Relaxed structures from a DFT study of the aqueous equilibrium [Zn(C6H6O7)(H2O)3] ⇌ [Zn(C6H5O7)(H2O)3]⁻ + H⁺; ligand, in any protonation state: citrate

They can include metastable forms and fragments. Learned potentials proposed many of the starting structures.

A dissolved species (6 C, 16 H, 12 O and 1 Zn atoms, singlet), relaxed in B3LYP-D4 in a continuum of water:
35
pbc="F F F"
Zn 2.173 0.22 0.908
O -1.44 -0.169 -2.328
C -1.925 -0.394 -0.996
C -3.469 -0.482 -1.034
C -4.197 0.65 -1.731
O -3.676 1.075 -2.879
O -5.238 1.131 -1.315
C -1.383 -1.724 -0.448
C 0.059 -1.706 0.038
O 0.777 -0.706 -0.288
O 0.462 -2.664 0.744
C -1.467 0.799 -0.108
O -1.666 0.707 1.129
O -0.921 1.766 -0.705
H -3.742 -1.401 -1.582
H -3.864 -0.574 -0.015
H -2.008 -2.07 0.388
H -1.475 -2.486 -1.239
O 1.69 2.04 -0.084
O 0.699 0.564 2.423
O 3.811 -0.027 -0.482
O 3.555 1.29 2.157
O 2.663 -1.655 1.815
H -0.866 0.623 -2.254
H -2.793 0.63 -3.007
H 0.718 2.045 -0.293
H 1.847 2.825 0.463
H -0.198 0.688 2.014
H 0.864 1.369 2.938
H 3.832 -0.905 -0.896
H 3.764 0.601 -1.221
H 4.479 1.183 1.875
H 3.541 1.016 3.088
H 3.482 -2.044 1.473
H 1.916 -2.215 1.451

A dissolved species (6 C, 14 H, 11 O and 1 Zn atoms, singlet), relaxed in B3LYP-D4 in a continuum of water:
32
pbc="F F F"
Zn 0.39 0.811 -1.488
O 0.377 -0.422 0.221
C -0.708 -0.145 1.116
C -0.233 0.764 2.289
C 1.181 0.481 2.81
O 2.09 0.337 1.915
O 1.39 0.454 4.038
C -1.245 -1.475 1.644
C -1.745 -2.409 0.573
O -1.98 -3.633 1.043
O -1.951 -2.115 -0.594
C -1.795 0.675 0.367
O -1.422 1.308 -0.676
O -2.933 0.732 0.863
H -0.96 0.706 3.107
H -0.209 1.808 1.937
H -2.082 -1.306 2.34
H -0.462 -1.992 2.22
O 0.354 2.197 -3.064
O -0.675 -0.676 -2.626
O 1.6 2.191 -0.311
O 2.204 -0.137 -2.153
H 1.222 -0.257 0.749
H -2.328 -4.201 0.329
H 0.123 1.827 -3.932
H 1.18 2.69 -3.205
H -0.09 -1.297 -3.087
H -1.152 -1.214 -1.955
H 2.393 2.521 -0.762
H 1.928 1.718 0.484
H 2.727 0.402 -2.769
H 2.811 -0.343 -1.422

A dissolved species (6 C, 12 H, 10 O and 1 Zn atoms, singlet), relaxed in B3LYP-D4 in a continuum of water:
29
pbc="F F F"
Zn 1.605 -0.191 0.866
O 0.176 0.27 -0.66
C -1.002 -0.503 -0.373
C -1.803 0.12 0.788
C -1.115 0.343 2.141
O 0.157 0.277 2.245
O -1.86 0.621 3.104
C -1.863 -0.598 -1.641
C -2.234 0.742 -2.228
O -1.589 1.77 -2.078
O -3.333 0.693 -2.975
C -0.509 -1.921 0.038
O 0.7 -2.009 0.434
O -1.317 -2.862 -0.013
H -2.698 -0.493 0.966
H -2.167 1.112 0.472
H -1.302 -1.131 -2.428
H -2.775 -1.176 -1.448
O 3.113 -0.503 -0.641
O 2.906 -0.994 2.335
O 2.413 1.77 1.11
H 3.701 -0.462 2.507
H 3.919 0.03 -0.547
H 1.782 2.38 1.526
H 2.685 2.203 0.284
H 3.235 -1.884 2.126
H 2.785 -0.314 -1.536
H -0.106 1.144 -0.996
H -3.502 1.567 -3.377

A dissolved species (6 C, 16 H, 12 O and 1 Zn atoms, singlet), relaxed in B3LYP-D4 in a continuum of water:
35
pbc="F F F"
Zn 2.179 0.189 0.936
O -1.42 -0.222 -2.319
C -1.909 -0.437 -0.987
C -3.453 -0.526 -1.029
C -4.179 0.601 -1.736
O -3.655 1.017 -2.887
O -5.22 1.088 -1.327
C -1.369 -1.763 -0.428
C 0.074 -1.743 0.055
O 0.789 -0.74 -0.266
O 0.48 -2.704 0.757
C -1.456 0.763 -0.105
O -1.658 0.68 1.131
O -0.909 1.727 -0.708
H -3.724 -1.449 -1.572
H -3.851 -0.611 -0.012
H -1.992 -2.1 0.413
H -1.464 -2.532 -1.212
O 1.692 2.008 -0.067
O 0.698 0.526 2.442
O 3.833 -0.076 -0.432
O 3.58 1.204 2.207
O 2.668 -1.685 1.845
H -0.845 0.57 -2.25
H -2.773 0.57 -3.01
H 0.722 2.007 -0.285
H 1.84 2.797 0.476
H -0.196 0.66 2.028
H 0.861 1.318 2.978
H 3.804 -0.924 -0.904
H 3.85 0.6 -1.129
H 3.219 1.973 2.676
H 4.364 1.534 1.739
H 3.493 -2.069 1.508
H 1.927 -2.249 1.473

A dissolved species with 12 outer waters (6 C, 40 H, 24 O and 1 Zn atoms, singlet), relaxed in B3LYP-D4 in a continuum of water:
71
pbc="F F F"
Zn 1.376 -0.082 0.577
O -1.607 -0.843 -2.873
C -2.441 -0.701 -1.715
C -3.89 -0.625 -2.238
C -4.177 0.448 -3.273
O -3.236 0.68 -4.184
O -5.238 1.049 -3.323
C -2.291 -1.916 -0.789
C -0.986 -1.9 -0.016
O -0.095 -1.107 -0.44
O -0.847 -2.649 0.991
C -2.105 0.614 -0.948
O -2.475 0.69 0.249
O -1.504 1.527 -1.585
H -4.129 -1.588 -2.721
H -4.585 -0.492 -1.401
H -3.123 -1.971 -0.075
H -2.33 -2.835 -1.396
O 1.139 1.436 -0.964
O -0.13 0.898 1.744
O 2.897 -0.908 -0.708
O 2.92 0.974 1.575
O 1.509 -1.789 1.92
H -0.655 -0.698 -2.669
H -2.421 0.156 -3.944
H 0.184 1.638 -1.113
H 1.59 2.272 -0.711
H -0.999 0.847 1.277
H 0.048 1.872 1.867
H 3.132 -1.818 -0.404
H 2.504 -0.999 -1.599
H 3.779 0.544 1.439
H 2.814 1.077 2.577
H 2.218 -2.385 1.581
H 0.656 -2.244 1.672
O 1.496 3.719 4.531
H 2.117 4.462 4.543
H 1.071 3.748 3.636
O 0.399 3.514 2.055
H -0.36 4.085 1.768
H 1.124 3.662 1.409
O -2.381 4.051 -1.176
H -2.006 4.566 -1.906
H -2.024 3.132 -1.298
O 1.229 -0.428 -2.998
H 1.494 -0.189 -3.899
H 1.282 0.403 -2.477
O -1.743 4.983 1.295
H -1.972 4.687 0.375
H -1.559 5.931 1.219
O -1.808 -3.283 -4.237
H -1.958 -3.03 -5.16
H -1.753 -2.429 -3.755
O 3.308 -3.31 0.508
H 2.807 -4.065 0.097
H 4.171 -3.662 0.771
O 0.386 -0.453 4.133
H 0.01 0.078 3.396
H 0.869 -1.145 3.641
O 1.814 -5.219 -0.667
H 0.939 -5.321 -0.212
H 2.196 -6.109 -0.69
O -0.642 -5.342 0.539
H -0.635 -5.794 1.396
H -0.802 -4.392 0.751
O 2.54 3.392 0.32
H 2.917 2.623 0.808
H 3.281 3.975 0.097
O 2.602 1.221 4.163
H 2.265 2.132 4.345
H 1.821 0.633 4.297

A dissolved species with 12 outer waters (6 C, 36 H, 22 O and 1 Zn atoms, singlet), relaxed in B3LYP-D4 in a continuum of water:
65
pbc="F F F"
Zn 1.582 -0.048 0.235
O -0.133 0.658 -0.899
C -1.115 -0.385 -0.914
C -1.948 -0.369 0.378
C -1.177 -0.376 1.691
O 0.086 -0.51 1.697
O -1.847 -0.236 2.748
C -1.998 -0.268 -2.165
C -2.796 1.007 -2.309
O -2.64 1.998 -1.603
O -3.666 0.943 -3.296
C -0.345 -1.733 -1.016
O 0.917 -1.685 -0.874
O -0.995 -2.777 -1.214
H -2.622 -1.24 0.386
H -2.594 0.519 0.39
H -1.364 -0.344 -3.065
H -2.698 -1.114 -2.21
O 3.029 0.489 -1.223
O 2.922 -1.216 1.348
O 1.994 1.799 1.154
H 3.782 -1.285 0.878
H 3.89 0.101 -0.951
H 1.821 1.901 2.142
H 2.888 2.134 0.986
H 2.572 -2.14 1.456
H 2.847 0.086 -2.111
H -0.493 1.494 -0.5
H -4.189 1.806 -3.435
O 2.679 -3.206 -2.216
H 2.033 -2.722 -1.641
H 3.494 -3.25 -1.693
O 5.188 -0.968 -0.227
H 6 -0.61 0.166
H 5.48 -1.697 -0.797
O 1.806 -3.643 1.712
H 2.348 -4.311 2.158
H 1.426 -4.101 0.92
O 1.375 2.081 3.698
H 0.418 2.288 3.602
H 1.4 1.138 3.987
O 0.701 -4.857 -0.518
H 1.423 -4.758 -1.162
H 0.052 -4.163 -0.796
O -5.106 3.079 -3.729
H -4.81 3.711 -3.025
H -4.87 3.5 -4.57
O -4.06 4.357 -1.566
H -3.491 3.552 -1.53
H -3.45 5.091 -1.732
O -1.334 2.494 3.113
H -1.969 3.015 3.626
H -1.66 1.568 3.139
O 2.594 -0.777 -3.593
H 3.295 -0.643 -4.248
H 2.718 -1.697 -3.261
O 1.388 -0.67 4.073
H 2.275 -0.947 3.795
H 0.864 -0.685 3.232
O -0.472 2.979 0.458
H 0.474 2.822 0.652
H -0.903 2.851 1.331
O -4.571 0.068 2.664
H -3.59 -0.057 2.69
H -4.856 -0.04 3.584

A dissolved species (6 C, 9 H, 9 O and 1 Zn atoms, charge -1, singlet), relaxed in B3LYP-D4 in a continuum of water:
25
pbc="F F F"
Zn -1.358 0.574 -0.928
O 0.719 0.323 -0.592
C 0.757 -0.401 0.651
C 2.133 -1.073 0.783
C 2.511 -1.956 -0.414
O 2.076 -1.59 -1.558
O 3.244 -2.952 -0.22
C 0.54 0.595 1.799
C -0.695 1.507 1.805
O -0.915 2.144 2.851
O -1.434 1.629 0.759
C -0.376 -1.48 0.652
O -1.337 -1.302 -0.178
O -0.306 -2.426 1.45
H 2.894 -0.277 0.849
H 2.185 -1.654 1.711
H 0.554 0.05 2.754
H 1.409 1.275 1.819
O -3.375 0.496 -1.477
O -0.953 1.412 -2.757
H -3.966 0.189 -0.769
H -1.625 2.003 -3.137
H -3.764 1.327 -1.798
H -0.109 1.889 -2.817
H 1.19 -0.3 -1.238

A dissolved species (6 C, 13 H, 11 O and 1 Zn atoms, charge -1, singlet), relaxed in B3LYP-D4 in a continuum of water:
31
pbc="F F F"
Zn -2.504 -0.529 -0.18
O 3.017 2.237 0.264
C 1.998 1.242 0.204
C 1.202 1.471 -1.111
C -0.011 0.584 -1.345
O -0.995 0.763 -0.55
O 0.005 -0.245 -2.284
C 2.771 -0.093 0.209
C 1.998 -1.398 0.025
O 2.371 -2.235 -0.804
O 0.989 -1.585 0.816
C 1.076 1.478 1.435
O 0.545 0.453 2.038
O 0.882 2.631 1.808
H 0.85 2.514 -1.095
H 1.912 1.353 -1.94
H 3.305 -0.174 1.171
H 3.526 -0.027 -0.584
O -2.256 0.198 1.899
O -2.448 -1.222 -2.293
O -4.408 -0.371 -0.03
O -1.518 -2.323 0.263
H -4.831 -0.699 -0.836
H -0.552 -2.153 0.435
H -3.016 -0.677 -2.859
H -2.581 -0.409 2.582
H 2.596 3.067 0.55
H -1.852 -2.75 1.067
H -1.303 0.326 2.089
H -1.514 -0.916 -2.472
H 0.75 -0.511 1.525

A dissolved species (6 C, 13 H, 11 O and 1 Zn atoms, charge -1, singlet), relaxed in B3LYP-D4 in a continuum of water:
31
pbc="F F F"
Zn -2.506 -0.471 -0.371
O 3.073 2.115 0.355
C 2.025 1.154 0.254
C 1.325 1.373 -1.116
C 0.094 0.526 -1.404
O -0.925 0.753 -0.669
O 0.131 -0.318 -2.33
C 2.747 -0.206 0.345
C 1.937 -1.484 0.135
O 0.877 -1.618 0.868
O 2.324 -2.349 -0.659
C 1.033 1.456 1.414
O 0.432 0.466 2.013
O 0.851 2.624 1.74
H 1.013 2.428 -1.152
H 2.08 1.204 -1.895
H 3.209 -0.281 1.343
H 3.557 -0.187 -0.396
O -2.363 0.301 1.717
O -2.348 -1.225 -2.442
O -4.408 -0.259 -0.485
O -1.619 -2.281 0.191
H -4.746 0.153 0.322
H -0.658 -2.138 0.409
H -2.872 -0.688 -3.056
H -2.732 -0.291 2.39
H 2.663 2.969 0.58
H -2.01 -2.668 0.991
H -1.416 0.407 1.952
H -1.398 -0.95 -2.585
H 0.632 -0.516 1.539

A dissolved species (6 C, 9 H, 9 O and 1 Zn atoms, charge -1, singlet), relaxed in B3LYP-D4 in a continuum of water:
25
pbc="F F F"
Zn 0.332 1.464 0.323
O -1.163 -0.018 0.034
C -0.528 -1.267 -0.285
C 0.683 -1.076 -1.255
C 0.566 0.128 -2.186
O 0.668 1.292 -1.634
O 0.41 -0.027 -3.408
C -0.074 -1.897 1.03
C 0.865 -1.06 1.91
O 1.086 0.18 1.645
O 1.383 -1.63 2.888
C -1.612 -2.129 -1.003
O -2.648 -1.497 -1.352
O -1.371 -3.342 -1.193
H 1.603 -0.937 -0.668
H 0.806 -1.994 -1.842
H -0.958 -2.126 1.649
H 0.427 -2.854 0.83
O 1.85 2.872 0.706
O -1.114 2.785 0.972
H -1.967 0 -0.537
H 1.741 3.737 0.277
H 1.986 3.068 1.648
H -0.953 3.725 0.784
H -2.018 2.602 0.666

A dissolved species (6 C, 11 H, 10 O and 1 Zn atoms, charge -1, singlet), relaxed in B3LYP-D4 in a continuum of water:
28
pbc="F F F"
Zn -1.765 -0.875 -0.586
O 0.279 0.421 1.853
C 1.325 0.815 0.965
C 1.966 -0.419 0.276
C 1.071 -1.222 -0.661
O 0.005 -1.738 -0.154
O 1.38 -1.348 -1.863
C 0.841 1.914 -0.017
C -0.267 1.529 -0.992
O -1.368 1.092 -0.484
O -0.085 1.642 -2.22
C 2.44 1.468 1.862
O 2.175 1.508 3.095
O 3.479 1.889 1.308
H 2.848 -0.084 -0.283
H 2.303 -1.1 1.074
H 0.461 2.751 0.592
H 1.703 2.274 -0.591
O -3.543 -1.796 -0.938
O -1.281 -0.881 -2.692
O -2.156 -0.73 1.495
H -1.071 0.065 -2.861
H -3.577 -2.367 -1.724
H -2.189 -1.584 1.954
H 0.615 0.706 2.735
H -1.293 -0.315 1.757
H -3.909 -2.32 -0.205
H -0.389 -1.297 -2.695

A dissolved species (6 C, 7 H, 8 O and 1 Zn atoms, charge -1, singlet), relaxed in B3LYP-D4 in a continuum of water:
22
pbc="F F F"
Zn 1.086 0.638 1.28
O -2.176 -1.051 -1.357
C -0.995 -0.587 -0.708
C 0.205 -1.133 -1.524
C 1.659 -0.701 -1.289
O 1.985 0.153 -0.38
O 2.506 -1.198 -2.05
C -1.026 0.979 -0.762
C -1.361 1.741 0.518
O -0.38 1.947 1.342
O -2.508 2.161 0.727
C -0.993 -1.247 0.711
O -0.056 -0.965 1.532
O -1.89 -2.072 0.947
H 0.191 -2.233 -1.476
H -0.002 -0.877 -2.576
H -0.061 1.358 -1.122
H -1.775 1.229 -1.523
O 2.439 0.934 2.728
H 2.328 1.727 3.28
H -2.549 -1.727 -0.754
H 3.373 0.923 2.456

A dissolved species (6 C, 13 H, 11 O and 1 Zn atoms, charge -1, singlet), relaxed in B3LYP-D4 in a continuum of water:
31
pbc="F F F"
Zn 0.17 -1.241 0.952
O 0.284 0.057 -0.823
C -0.293 1.359 -0.608
C -1.412 1.608 -1.65
C -2.421 0.463 -1.758
O -1.912 -0.697 -1.969
O -3.643 0.688 -1.657
C 0.813 2.411 -0.791
C 2.069 2.139 0.04
O 3.178 2.102 -0.546
O 1.912 1.966 1.292
C -0.916 1.434 0.82
O -0.903 0.375 1.534
O -1.433 2.507 1.175
H -0.933 1.708 -2.638
H -1.918 2.552 -1.418
H 0.413 3.396 -0.506
H 1.083 2.45 -1.855
O 1.93 -0.575 1.908
O -0.174 -2.425 2.705
O -1.565 -2.258 0.179
O 1.352 -2.706 -0.068
H -0.355 -0.422 -1.424
H 2.75 -0.984 1.591
H 2.023 0.407 1.722
H -0.668 -3.247 2.552
H 0.632 -2.69 3.176
H -1.407 -3.181 -0.073
H -1.848 -1.795 -0.651
H 0.953 -3.011 -0.899
H 2.238 -2.389 -0.312

A dissolved species (6 C, 11 H, 10 O and 1 Zn atoms, charge -1, singlet), relaxed in B3LYP-D4 in a continuum of water:
28
pbc="F F F"
Zn -0.013 -0.962 1.178
O 0.486 -0.275 -0.769
C -0.216 0.971 -0.925
C -1.667 0.663 -1.315
C -2.519 -0.209 -0.385
O -3.745 -0.255 -0.626
O -1.975 -0.875 0.562
C 0.475 1.78 -2.035
C 1.976 1.997 -1.805
O 2.508 3.044 -2.239
O 2.607 1.063 -1.204
C -0.188 1.761 0.425
O 0.073 1.09 1.479
O -0.443 2.978 0.405
H -2.206 1.608 -1.474
H -1.651 0.147 -2.29
H 0.372 1.218 -2.979
H -0.027 2.745 -2.172
O 0.139 -3.019 0.584
O 2.032 -1.202 1.817
O -0.618 -1.399 3.173
H 2.564 -1.733 1.202
H -1.517 -1.762 3.233
H 0.353 -3.642 1.297
H -0.694 -3.343 0.204
H -0.052 -2.033 3.641
H 1.456 -0.006 -0.852
H 2.491 -0.347 1.871

A dissolved species (6 C, 15 H, 12 O and 1 Zn atoms, charge -1, singlet), relaxed in B3LYP-D4 in a continuum of water:
34
pbc="F F F"
Zn -1.837 0.203 -1.085
O 3.672 0.304 0.851
C 2.251 0.103 0.886
C 1.926 -1.276 0.261
C 0.516 -1.44 -0.282
O -0.363 -0.599 0.099
O 0.284 -2.377 -1.089
C 1.753 0.207 2.337
C 2.444 -0.76 3.306
O 1.75 -1.327 4.188
O 3.703 -0.91 3.18
C 1.657 1.229 -0.014
O 1.019 2.176 0.516
O 1.871 1.116 -1.256
H 2.62 -1.463 -0.57
H 2.104 -2.078 0.997
H 1.954 1.226 2.705
H 0.669 0.053 2.373
O -3.321 -0.273 0.413
O -2.062 -1.676 -2.1
O -1.584 2.115 -0.171
O -0.423 0.797 -2.572
O -3.457 0.992 -2.243
H 3.999 -0.143 1.675
H -4.195 -0.499 0.055
H -3.066 -1.031 0.963
H -2.795 -2.204 -1.746
H -1.223 -2.119 -1.772
H -0.628 2.222 0.087
H -2.087 2.194 0.654
H 0.459 0.999 -2.147
H -0.686 1.611 -3.028
H -3.483 0.669 -3.158
H -3.441 1.96 -2.313

A dissolved species (6 C, 13 H, 11 O and 1 Zn atoms, charge -1, singlet), relaxed in B3LYP-D4 in a continuum of water:
31
pbc="F F F"
Zn 0.081 -1.275 0.883
O 0.345 0.097 -0.812
C -0.291 1.374 -0.609
C -1.288 1.644 -1.764
C -2.248 0.486 -2.041
O -1.69 -0.657 -2.221
O -3.477 0.686 -2.094
C 0.795 2.461 -0.618
C 1.946 2.203 0.356
O 3.119 2.221 -0.087
O 1.64 1.984 1.573
C -1.078 1.367 0.739
O -1.105 0.282 1.411
O -1.672 2.407 1.07
H -0.699 1.799 -2.684
H -1.841 2.566 -1.555
H 0.329 3.424 -0.356
H 1.192 2.546 -1.638
O 1.673 -0.579 2.098
O -0.335 -2.626 2.484
O -1.547 -2.289 -0.101
O 1.44 -2.578 -0.144
H -0.211 -0.371 -1.499
H 1.743 0.412 1.965
H 2.535 -0.941 1.842
H -0.757 -3.464 2.234
H 0.435 -2.87 3.023
H -1.319 -3.189 -0.382
H -1.753 -1.793 -0.935
H 1.872 -3.23 0.432
H 2.167 -2.096 -0.57

A dissolved species with 12 outer waters (6 C, 35 H, 22 O and 1 Zn atoms, charge -1, singlet), relaxed in B3LYP-D4 in a continuum of water:
64
pbc="F F F"
Zn -0.602 -0.541 0.98
O -0.138 -0.245 -1.128
C -0.845 0.933 -1.54
C -2.285 0.532 -1.886
C -3.082 -0.214 -0.821
O -4.266 -0.541 -1.117
O -2.571 -0.491 0.301
C -0.155 1.526 -2.784
C 1.308 1.885 -2.541
O 1.771 2.947 -3.012
O 1.986 1.047 -1.85
C -0.827 1.974 -0.377
O -0.485 1.556 0.776
O -1.141 3.152 -0.638
H -2.857 1.43 -2.165
H -2.262 -0.109 -2.781
H -0.182 0.76 -3.578
H -0.705 2.403 -3.142
O -0.425 -2.623 0.574
O 1.372 -0.678 1.79
O -1.435 -0.549 2.91
H 1.91 -1.269 1.209
H -2.239 -1.126 2.926
H 0.518 -2.795 0.358
H -0.64 -3.173 1.368
H -0.801 -0.985 3.525
H 0.823 -0.016 -1.256
H 1.803 0.216 1.829
O 3.92 1.993 -0.252
H 3.23 1.614 -0.861
H 4.136 2.842 -0.699
O 2.33 -2.567 0.102
H 2.772 -2.149 -0.688
H 2.952 -3.231 0.436
O 5.648 -0.096 -0.638
H 6.382 0.177 -1.208
H 5.128 0.731 -0.473
O 2.114 1.917 1.84
H 1.239 2.054 1.423
H 2.774 2.054 1.12
O 4 4.168 -1.993
H 4.719 4.106 -2.639
H 3.233 3.705 -2.418
O -0.803 4.916 1.44
H -0.93 4.253 0.716
H -0.579 4.384 2.217
O 3.517 -1.299 -1.962
H 2.947 -0.51 -2.072
H 4.336 -0.936 -1.547
O -3.491 -2.357 2.915
H -4.111 -2.327 2.137
H -4.056 -2.385 3.702
O -5.212 -2.24 0.812
H -5.328 -3.096 0.372
H -4.882 -1.628 0.102
O 0.566 -2.061 4.122
H 1.041 -1.669 3.358
H 0.078 -2.824 3.747
O -5.356 0.066 -3.546
H -6.256 -0.291 -3.509
H -4.962 -0.153 -2.665
O -1.202 -3.876 2.857
H -1.346 -4.833 2.905
H -2.095 -3.457 2.918

A dissolved species with 12 outer waters (6 C, 37 H, 23 O and 1 Zn atoms, charge -1, singlet), relaxed in B3LYP-D4 in a continuum of water:
67
pbc="F F F"
Zn 0.084 -1.482 -0.109
O 0.711 0.374 -0.953
C 0.215 1.575 -0.361
C -0.76 2.322 -1.311
C -2.003 1.523 -1.692
O -1.903 0.641 -2.6
O -3.078 1.754 -1.075
C 1.406 2.498 -0.043
C 2.558 1.724 0.587
O 3.662 1.696 -0.025
O 2.343 1.136 1.689
C -0.56 1.169 0.922
O -0.883 -0.057 1.051
O -0.877 2.064 1.73
H -0.198 2.571 -2.222
H -1.058 3.255 -0.819
H 1.081 3.291 0.645
H 1.746 2.967 -0.975
O 1.663 -1.502 1.334
O -0.572 -3.305 0.8
O -1.601 -1.76 -1.391
O 1.334 -2.441 -1.538
H 0.789 0.427 -1.944
H 2.462 -1.91 0.926
H 1.915 -0.566 1.516
H -1.534 -3.361 1.087
H -0.045 -3.521 1.585
H -1.48 -2.472 -2.038
H -1.78 -0.94 -1.914
H 1.017 -3.37 -1.642
H 2.253 -2.499 -1.19
O -4.017 3.516 0.818
H -3.922 2.954 1.62
H -3.643 2.948 0.104
O -3.094 -3.422 1.576
H -3.323 -2.456 1.652
H -3.656 -3.761 0.863
O -3.479 -0.749 1.724
H -2.552 -0.502 1.501
H -3.992 -0.57 0.897
O 5.319 -0.395 0.499
H 5.202 -0.422 1.473
H 4.755 0.384 0.254
O 3.747 -2.464 -0.184
H 4.211 -3.288 0.023
H 4.391 -1.725 0.008
O 3.781 2.013 -2.74
H 3.735 1.938 -1.755
H 4.721 2.147 -2.932
O 4.392 0.011 3.122
H 3.646 0.435 2.624
H 3.993 -0.755 3.56
O -4.841 -0.207 -0.599
H -4.218 0.505 -0.904
H -4.723 -0.932 -1.231
O -3.35 1.812 2.968
H -3.596 0.915 2.657
H -2.421 1.896 2.652
O 0.574 0.348 -3.622
H 0.711 -0.571 -3.897
H -0.396 0.422 -3.422
O 0.013 -4.833 -1.458
H 0.493 -5.655 -1.273
H -0.268 -4.493 -0.579
O -1.535 4.763 1.361
H -2.459 4.504 1.15
H -1.104 3.888 1.46
